Relaxed structures from a DFT study of Th at the coincidence interface of Ir(111) with N-terminated TiN(111)

They can include metastable forms and reference structures, such as a clean host or a free molecule. Learned potentials proposed many of the starting structures, and made any amorphous part.

A slab (Ir92N52ThTi39), relaxed in r2SCAN with the first 42 atoms held:
184
Lattice="10.8748 0 0 -5.4374 9.4178 0 0 0 32.82" pbc="T T F"
Ti 7.55 0.943 12.436
Ti 2.505 2.425 12.401
Ti 5.468 3.04 12.425
Ti 3.389 5.272 12.439
Ti 1.255 7.512 12.445
Ti 4.16 8.182 12.442
Ti -3.866 8.955 12.449
Ti 4.538 0.226 12.466
Ti -0.409 1.743 12.467
Ti 8.428 3.881 12.514
Ti 0.479 4.67 12.451
Ti 6.262 5.952 12.511
Ti -1.74 6.808 12.533
N 2.851 0.74 13.329
N 0.884 2.955 13.33
N 3.794 3.553 13.324
N 10.812 0.065 13.394
N 5.825 1.366 13.387
N 6.695 4.219 13.409
N -1.159 5.136 13.415
N 1.765 5.807 13.392
N 4.616 6.474 13.442
N -3.465 7.292 13.416
N -0.461 7.974 13.44
N 8.801 2.199 13.454
N 2.506 8.688 13.609
Ir -0.15 0.739 15.307
Ir 2.589 0.84 15.314
Ir 7.947 0.832 15.347
Ir 5.299 0.951 15.302
Ir -1.645 3.09 15.284
Ir 1.109 3.146 15.314
Ir 3.842 3.274 15.309
Ir 6.533 3.368 15.304
Ir -0.319 5.431 15.304
Ir 2.393 5.567 15.305
Ir 5.172 5.687 15.282
Ir -4.112 7.881 15.308
Ir -1.414 7.909 15.284
Ir 1.184 7.924 15.351
Ir 3.858 7.929 15.352
Ir -2.922 5.562 15.462
N 2.925 0.715 6.504
N 5.857 1.442 6.509
N 8.78 2.173 6.516
N 0.831 2.897 6.504
N 3.767 3.619 6.501
N 6.696 4.344 6.517
N -1.258 5.071 6.519
N 1.671 5.795 6.51
N 4.605 6.517 6.514
N -3.348 7.237 6.519
N -0.422 7.96 6.517
N 2.508 8.689 6.512
N 5.434 9.413 6.512
Ti 1.253 1.207 7.239
Ti 4.18 1.926 7.235
Ti 2.092 4.101 7.236
Ti 5.021 4.828 7.25
Ti 9.198 0.482 7.252
Ti 7.104 2.653 7.256
Ti -0.842 3.379 7.256
Ti -2.929 5.551 7.268
Ti 0.001 6.269 7.261
Ti 2.931 7 7.25
Ti 5.859 7.728 7.259
Ti -2.092 8.445 7.256
Ti 0.834 9.167 7.252
N 4.594 0.233 8.787
N 7.529 0.962 8.792
N -0.42 1.693 8.787
N 2.508 2.41 8.778
N 5.444 3.137 8.788
N 8.366 3.868 8.808
N 0.41 4.591 8.793
N 3.35 5.306 8.783
N 6.28 6.03 8.807
N -1.681 6.755 8.812
N 1.252 7.483 8.794
N 4.181 8.206 8.792
N -3.767 8.923 8.794
Ti 10.839 0.026 9.909
Ti 2.919 0.706 9.874
Ti 5.849 1.399 9.902
Ti 8.75 2.166 9.926
Ti 0.819 2.911 9.877
Ti 3.782 3.62 9.864
Ti 6.695 4.334 9.919
Ti -1.253 5.076 9.928
Ti 1.712 5.804 9.904
Ti 4.617 6.544 9.922
Ti -3.356 7.244 9.926
Ti -0.401 7.939 9.931
Ti 2.511 8.685 9.914
N 9.194 0.479 11.139
N 1.24 1.211 11.084
N 4.182 1.914 11.078
N 7.115 2.634 11.124
N -0.84 3.385 11.118
N 2.102 4.109 11.08
N 5.026 4.821 11.108
N 0.013 6.287 11.13
N 2.932 7.006 11.136
N 5.837 7.729 11.127
N -2.101 8.445 11.119
N 0.84 9.166 11.138
N -2.929 5.551 11.159
Ir 1.197 0.069 17.503
Ir 3.901 0.08 17.517
Ir 6.59 0.082 17.526
Ir 9.328 0.066 17.526
Ir -0.202 2.396 17.506
Ir 2.518 2.421 17.496
Ir 7.922 2.41 17.5
Ir 5.213 2.455 17.501
Ir 1.137 4.746 17.503
Ir 3.849 4.791 17.505
Ir 6.554 4.807 17.539
Ir -0.175 7.114 17.514
Ir 2.508 7.117 17.53
Ir -2.878 7.152 17.546
Ir 5.238 7.163 17.5
Ir -1.57 4.732 17.557
Ir 1.16 1.635 19.725
Ir 6.59 1.641 19.712
Ir 9.311 1.632 19.719
Ir -0.201 3.988 19.733
Ir 2.521 3.981 19.736
Ir 5.232 3.995 19.738
Ir 7.947 3.989 19.736
Ir 1.161 6.338 19.73
Ir 3.872 6.348 19.733
Ir 6.585 6.347 19.731
Ir -2.921 8.698 19.744
Ir -0.19 8.71 19.739
Ir 2.52 8.697 19.718
Ir 5.239 8.7 19.714
Ir 3.876 1.644 19.757
Ir -1.567 6.35 19.755
Ir -1.565 3.205 21.947
Ir 1.155 3.208 21.932
Ir 6.598 3.217 21.925
Ir 5.24 0.846 21.968
Ir 7.957 0.849 21.953
Ir -0.203 0.854 21.954
Ir 2.514 0.864 21.979
Ir 3.878 3.192 22
Ir -2.932 5.562 21.963
Ir -0.197 5.558 21.956
Ir 2.519 5.557 21.964
Ir 5.232 5.553 21.974
Ir -4.28 7.926 21.952
Ir -1.568 7.908 21.959
Ir 1.163 7.918 21.956
Ir 3.877 7.902 21.954
Ir 7.971 2.433 24.129
Ir -1.577 4.779 24.143
Ir 1.152 4.778 24.116
Ir -2.927 7.138 24.127
Ir -0.206 7.148 24.122
Ir 1.158 0.088 24.182
Ir 3.891 0.102 24.214
Ir 6.593 0.074 24.174
Ir 9.319 0.059 24.167
Ir -0.23 2.423 24.166
Ir 2.552 2.424 24.228
Ir 5.258 2.431 24.207
Ir 3.871 4.753 24.231
Ir 6.539 4.755 24.196
Ir 2.538 7.094 24.184
Ir 5.204 7.082 24.184
Ir 1.084 1.601 26.31
Ir 6.893 1.604 26.305
Ir 7.942 3.947 26.291
Ir -0.293 4.015 26.298
Ir 2.3 4.001 26.323
Ir -1.554 6.408 26.317
Ir 1.102 6.357 26.315
Ir 6.708 6.358 26.283
Ir 2.596 8.64 26.305
Ir -2.972 8.682 26.334
Ir -0.171 8.698 26.348
Ir 5.188 8.666 26.294
Th 4.078 1.908 26.885
